Relaxed surfaces of SrAg2O2 (I41/amd)

Miller indices refer to the conventional cell with roughly a = 5.6 Å, c = 10.6 Å. A slab's termination, or an adsorbate's site, needn't be the most stable one. Unless it was free, the lattice is the bulk crystal's, which may come from another functional.

A (100) slab (32 Ag, 32 O and 16 Sr atoms), relaxed in r2SCAN with the first 36 atoms held:
80
Lattice="10.5899 0 0 0 11.2249 0 0 0 26.6249" pbc="T T F"
Ag 0 0 11.909
O 4.198 1.403 11.909
Sr 6.619 1.403 11.909
O 9.039 1.403 11.909
Ag 0 2.806 11.909
O 1.551 4.209 11.909
Sr 3.971 4.209 11.909
O 6.392 4.209 11.909
Ag 0 5.612 11.909
O 4.198 7.016 11.909
Sr 6.619 7.016 11.909
O 9.039 7.016 11.909
Ag 0 8.419 11.909
O 1.551 9.822 11.909
Sr 3.971 9.822 11.909
O 6.392 9.822 11.909
Ag 2.647 1.403 13.312
Ag 7.942 4.209 13.312
Ag 2.647 7.016 13.312
Ag 7.942 9.822 13.312
Ag 5.295 0 14.716
O 1.097 1.403 14.716
O 6.846 1.403 14.716
Sr 9.266 1.403 14.716
Ag 5.295 2.806 14.716
Sr 1.324 4.209 14.716
O 3.744 4.209 14.716
O 9.493 4.209 14.716
Ag 5.295 5.612 14.716
O 1.097 7.016 14.716
O 6.846 7.016 14.716
Sr 9.266 7.016 14.716
Ag 5.295 8.419 14.716
Sr 1.324 9.822 14.716
O 3.744 9.822 14.716
O 9.493 9.822 14.716
Ag 3.167 1.522 8.098
Ag 7.423 9.703 8.098
O 1.16 1.188 8.87
O 9.43 10.037 8.87
Ag 5.295 0 9.061
Ag 5.379 2.807 9.089
Ag 5.295 5.612 9.139
Ag 5.211 8.418 9.089
Sr 9.326 1.508 9.169
O 9.566 4.199 9.183
O 1.024 7.026 9.183
Sr 1.264 9.717 9.169
O 6.853 1.354 9.291
O 3.806 4.141 9.304
Sr 1.374 4.456 9.254
Sr 9.216 6.769 9.254
O 6.784 7.084 9.304
O 3.737 9.871 9.291
Ag 7.885 4.163 10.403
Ag 2.705 7.062 10.403
Ag 2.39 1.361 10.64
Ag 8.2 9.864 10.64
Ag 7.684 4.252 15.985
Ag 2.905 6.973 15.985
Ag 2.59 1.449 16.222
Ag 8 9.776 16.222
O 9.101 1.472 17.321
O 1.558 4.258 17.334
O 9.032 6.967 17.334
O 1.489 9.753 17.321
Sr 6.669 1.157 17.371
O 4.271 1.413 17.442
O 6.319 9.811 17.442
Sr 3.921 10.068 17.371
Ag 0 0 17.486
Ag 0.084 2.805 17.535
Sr 4.031 4.105 17.456
Sr 6.559 7.12 17.456
Ag 10.506 8.419 17.535
Ag 0 5.612 17.564
O 6.455 4.424 17.755
O 4.135 6.801 17.755
Ag 8.462 4.09 18.527
Ag 2.128 7.135 18.527

A (100) slab (16 Ag, 16 O and 8 Sr atoms), relaxed in r2SCAN with the first 20 atoms held:
40
Lattice="5.6125 0 0 0 10.5899 0 0 0 25.2218" pbc="T T F"
Ag 0 0 10.506
Ag 2.806 0 10.506
O 1.403 1.551 10.506
Sr 1.403 3.971 10.506
O 4.209 4.198 10.506
O 1.403 6.392 10.506
Sr 4.209 6.619 10.506
O 4.209 9.039 10.506
Ag 4.209 2.647 11.909
Ag 1.403 7.942 11.909
O 4.209 1.097 13.312
Sr 1.403 1.324 13.312
O 1.403 3.744 13.312
Ag 0 5.295 13.312
Ag 2.806 5.295 13.312
O 4.209 6.846 13.312
Sr 4.209 9.266 13.312
O 1.403 9.493 13.312
Ag 4.209 2.647 14.716
Ag 1.403 7.942 14.716
O 4.209 1.052 7.792
Sr 1.403 1.324 7.802
Ag 0 5.295 7.797
Ag 2.806 5.295 7.797
Sr 4.209 9.266 7.802
O 1.403 9.538 7.792
O 1.403 3.779 8.004
O 4.209 6.811 8.004
Ag 4.209 2.704 8.984
Ag 1.403 7.886 8.984
O 1.403 1.547 16.02
Sr 1.403 3.992 15.967
Sr 4.209 6.598 15.967
O 4.209 9.043 16.02
Ag 0 0 16.254
Ag 2.806 0 16.254
O 4.209 4.127 16.284
O 1.403 6.463 16.284
Ag 4.209 2.172 17.358
Ag 1.403 8.418 17.358

A (211) slab (20 Ag, 20 O and 10 Sr atoms), relaxed in r2SCAN with the first 15 atoms held:
50
Lattice="6.6171 0 0 -0.5234 10.3205 0 0 0 27.2539" pbc="T T F"
O 3.591 0.959 11.616
Sr 0.203 6.244 11.669
O 2.139 7.585 12.227
Ag 5.427 0.703 12.585
O 1.574 4.141 12.942
Sr 3.511 5.481 13.5
O 0.646 0.447 13.553
Ag 6.355 3.634 13.806
Ag 2.785 8.794 13.806
Ag 6.094 8.794 13.806
Sr 2.583 1.787 14.111
O 5.448 6.821 14.059
O 4.52 3.127 14.669
Ag 0.667 6.566 15.027
O 3.431 10.004 15.385
Ag 1.399 0.072 8.149
O 4.294 2.467 8.243
Sr 5.952 3.972 8.739
Ag 2.378 2.461 8.811
Ag 1.718 7.45 8.878
O 2.531 9.309 8.95
Ag 4.462 7.367 9.077
O 1.022 5.581 9.333
Sr 4.91 0.455 9.38
O 0.449 1.849 9.495
Ag 2.977 5.169 9.951
O 5.856 8.609 10.25
O 4.856 4.915 10.853
Sr 1.188 9.781 11.219
Ag 1.046 2.904 11.296
Ag 4.204 2.967 11.336
Ag 4.173 8.26 11.592
O 2.609 6.242 15.656
Sr 5.887 0.988 16.124
Ag 1.489 9.321 16.142
Ag 1.888 4.376 16.318
Ag 4.969 4.391 16.289
Sr 4.314 7.683 16.691
O 1.194 2.442 16.818
O -0.355 9.136 17.237
Ag 3.104 2.269 17.764
O 5.484 5.604 17.936
O 5.046 1.709 18.379
Ag 1.461 0.145 18.516
O 2.783 8.367 18.463
Sr 0.84 7.069 18.587
Ag 3.581 5.174 18.748
Ag 3.649 10.176 18.706
Sr -0.021 3.508 18.84
O 1.662 4.997 19.329
